Relaxed structures from a DFT study of star-C4 adsorbed on Si-terminated C54-TiSi2(111)

They can include metastable forms and reference structures, such as a clean host or a free molecule. Learned potentials proposed many of the starting structures, and made any amorphous part.

A slab (C4Si48Ti24), relaxed in rev-vdW-DF2 with the first 30 atoms held:
76
Lattice="11.8869 0 0 -3.2621 11.4608 0 0 0 20" pbc="T T F"
Si 0.07 2.651 6
Si 6.014 2.651 6
Si 2.945 6.471 6
Si 8.889 6.471 6
Si -0.123 10.292 6
Si 5.82 10.292 6
Si 3.042 1.896 6.934
Si 8.986 1.896 6.934
Si -0.026 5.716 6.934
Si 5.917 5.716 6.934
Si 2.849 9.536 6.934
Si 8.792 9.536 6.934
Ti 5.072 0.384 7.256
Ti 11.016 0.384 7.256
Ti 2.004 4.204 7.256
Ti 7.947 4.204 7.256
Ti -1.065 8.024 7.256
Ti 4.879 8.024 7.256
Ti -0.968 3.448 8.19
Ti 4.975 3.448 8.19
Ti 1.907 7.269 8.19
Ti 7.85 7.269 8.19
Ti -1.162 11.089 8.19
Ti 4.782 11.089 8.19
Si 1.062 1.936 8.512
Si 7.005 1.936 8.512
Si 3.937 5.757 8.512
Si 9.88 5.757 8.512
Si 0.868 9.577 8.512
Si 6.812 9.577 8.512
Si 3.979 1.225 9.434
Si 9.934 1.216 9.445
Si -2.159 8.859 9.435
Si 0.918 5.03 9.458
Si 6.878 5.021 9.45
Si 3.843 8.851 9.472
Si 2.904 3.463 9.713
Si 8.86 3.456 9.717
Si 5.801 7.243 9.725
Si -0.165 7.28 9.722
Si 2.701 11.088 9.709
Si 8.661 11.12 9.702
Si -0.069 2.709 10.549
Si 5.895 2.695 10.528
Si 8.748 6.515 10.541
Si 5.767 10.382 10.521
Si 2.782 6.45 10.554
Si -0.285 10.369 10.57
Ti 1.964 1.193 11.09
Ti 7.934 1.197 11.131
Ti -1.105 5.012 11.102
Ti 4.877 5.003 11.136
Ti 7.731 8.816 11.13
Ti 1.833 8.837 11.161
Ti 4.938 0.38 11.934
Ti 10.902 0.47 11.87
Ti 1.884 4.248 11.909
Ti 7.834 4.264 11.891
Ti -1.196 8.091 11.92
Ti 4.786 8.116 11.92
Si 3.818 2.682 12.218
Si -2.3 10.4 12.19
Si 3.754 10.467 12.239
Si 9.785 2.749 12.258
Si 6.701 6.533 12.287
Si 0.655 6.396 12.392
Si 0.244 2.59 12.912
Si 6.136 2.626 12.89
Si 3.283 6.108 12.949
Si 9.049 6.405 12.9
Si 6.061 10.252 12.914
Si -0.029 10.113 12.98
C 3.152 7.951 13.113
C 0.641 8.141 13.087
C 2.006 10.124 13.073
C 1.962 8.694 13.346

A slab (C4Si48Ti24), relaxed in rev-vdW-DF2 with the first 30 atoms held:
76
Lattice="11.8869 0 0 -3.2621 11.4608 0 0 0 20" pbc="T T F"
Si 0.07 2.651 6
Si 6.014 2.651 6
Si 2.945 6.471 6
Si 8.889 6.471 6
Si -0.123 10.292 6
Si 5.82 10.292 6
Si 3.042 1.896 6.934
Si 8.986 1.896 6.934
Si -0.026 5.716 6.934
Si 5.917 5.716 6.934
Si 2.849 9.536 6.934
Si 8.792 9.536 6.934
Ti 5.072 0.384 7.256
Ti 11.016 0.384 7.256
Ti 2.004 4.204 7.256
Ti 7.947 4.204 7.256
Ti -1.065 8.024 7.256
Ti 4.879 8.024 7.256
Ti -0.968 3.448 8.19
Ti 4.975 3.448 8.19
Ti 1.907 7.269 8.19
Ti 7.85 7.269 8.19
Ti -1.162 11.089 8.19
Ti 4.782 11.089 8.19
Si 1.062 1.936 8.512
Si 7.005 1.936 8.512
Si 3.937 5.757 8.512
Si 9.88 5.757 8.512
Si 0.868 9.577 8.512
Si 6.812 9.577 8.512
Si 3.991 1.216 9.445
Si 9.922 1.225 9.434
Si 0.935 5.021 9.45
Si 3.784 8.858 9.435
Si 6.861 5.03 9.458
Si -2.101 8.851 9.472
Si 2.916 3.456 9.717
Si 8.848 3.462 9.713
Si -0.143 7.243 9.725
Si 5.779 7.28 9.723
Si 2.718 11.12 9.702
Si 8.645 11.088 9.709
Si -0.048 2.695 10.528
Si 5.874 2.71 10.549
Si 2.805 6.515 10.541
Si -0.176 10.382 10.521
Si 8.725 6.45 10.555
Si 5.659 10.369 10.571
Ti 1.991 1.197 11.131
Ti 7.906 1.193 11.089
Ti -1.066 5.002 11.136
Ti 4.838 5.012 11.103
Ti 1.788 8.816 11.131
Ti 7.777 8.837 11.161
Ti 10.881 0.379 11.935
Ti 4.959 0.469 11.871
Ti 7.828 4.247 11.909
Ti 1.891 4.263 11.891
Ti -1.157 8.115 11.92
Ti 4.747 8.091 11.921
Si 9.762 2.681 12.217
Si 3.644 10.4 12.19
Si -2.188 10.467 12.24
Si 3.842 2.749 12.257
Si 0.758 6.532 12.286
Si 6.599 6.395 12.393
Si 0.192 2.625 12.889
Si 6.188 2.589 12.912
Si 9.227 6.107 12.948
Si 3.107 6.403 12.901
Si 0.118 10.251 12.914
Si 5.916 10.112 12.982
C 9.097 7.95 13.113
C 6.585 8.139 13.088
C 7.951 10.123 13.074
C 7.907 8.693 13.345

A slab (C4Si48Ti24), relaxed in rev-vdW-DF2 with the first 30 atoms held:
76
Lattice="11.8869 0 0 -3.2621 11.4608 0 0 0 20" pbc="T T F"
Si 0.07 2.651 6
Si 6.014 2.651 6
Si 2.945 6.471 6
Si 8.889 6.471 6
Si -0.123 10.292 6
Si 5.82 10.292 6
Si 3.042 1.896 6.934
Si 8.986 1.896 6.934
Si -0.026 5.716 6.934
Si 5.917 5.716 6.934
Si 2.849 9.536 6.934
Si 8.792 9.536 6.934
Ti 5.072 0.384 7.256
Ti 11.016 0.384 7.256
Ti 2.004 4.204 7.256
Ti 7.947 4.204 7.256
Ti -1.065 8.024 7.256
Ti 4.879 8.024 7.256
Ti -0.968 3.448 8.19
Ti 4.975 3.448 8.19
Ti 1.907 7.269 8.19
Ti 7.85 7.269 8.19
Ti -1.162 11.089 8.19
Ti 4.782 11.089 8.19
Si 1.062 1.936 8.512
Si 7.005 1.936 8.512
Si 3.937 5.757 8.512
Si 9.88 5.757 8.512
Si 0.868 9.577 8.512
Si 6.812 9.577 8.512
Si 6.882 5.009 9.44
Si -2.15 8.876 9.425
Si 3.979 1.208 9.458
Si 9.928 1.2 9.452
Si 0.953 5.032 9.457
Si 3.795 8.826 9.479
Si 8.855 3.444 9.718
Si 2.934 3.462 9.746
Si -0.163 7.242 9.694
Si 5.804 7.253 9.713
Si 2.734 11.085 9.729
Si 8.669 11.103 9.731
Si -0.046 2.708 10.527
Si 5.883 2.68 10.518
Si 2.854 6.474 10.538
Si 5.678 10.343 10.541
Si 8.768 6.54 10.603
Si -0.22 10.373 10.64
Ti -1.084 4.989 11.04
Ti 1.954 1.194 11.115
Ti 7.93 1.183 11.129
Ti 4.924 4.989 11.118
Ti 7.722 8.836 11.059
Ti 1.759 8.699 11.283
Ti -1.219 8.136 11.806
Ti 4.955 0.469 11.862
Ti 10.883 0.454 11.885
Ti 1.854 4.33 11.906
Ti 7.834 4.258 11.894
Ti 4.783 8.076 11.894
Si 9.776 2.747 12.246
Si 6.825 6.613 12.242
Si 3.769 2.737 12.273
Si 3.607 10.374 12.271
Si -2.471 10.307 12.527
Si 3.181 6.374 12.848
Si 0.231 2.61 12.888
Si 6.121 2.658 12.876
Si 0.495 6.287 12.876
Si 5.987 10.233 12.893
Si 9.142 6.132 13.046
Si 0.47 10.179 13.107
C 0.659 8.19 13.151
C -1.238 9.518 13.631
C -1.196 6.853 13.704
C -0.682 8.202 13.827
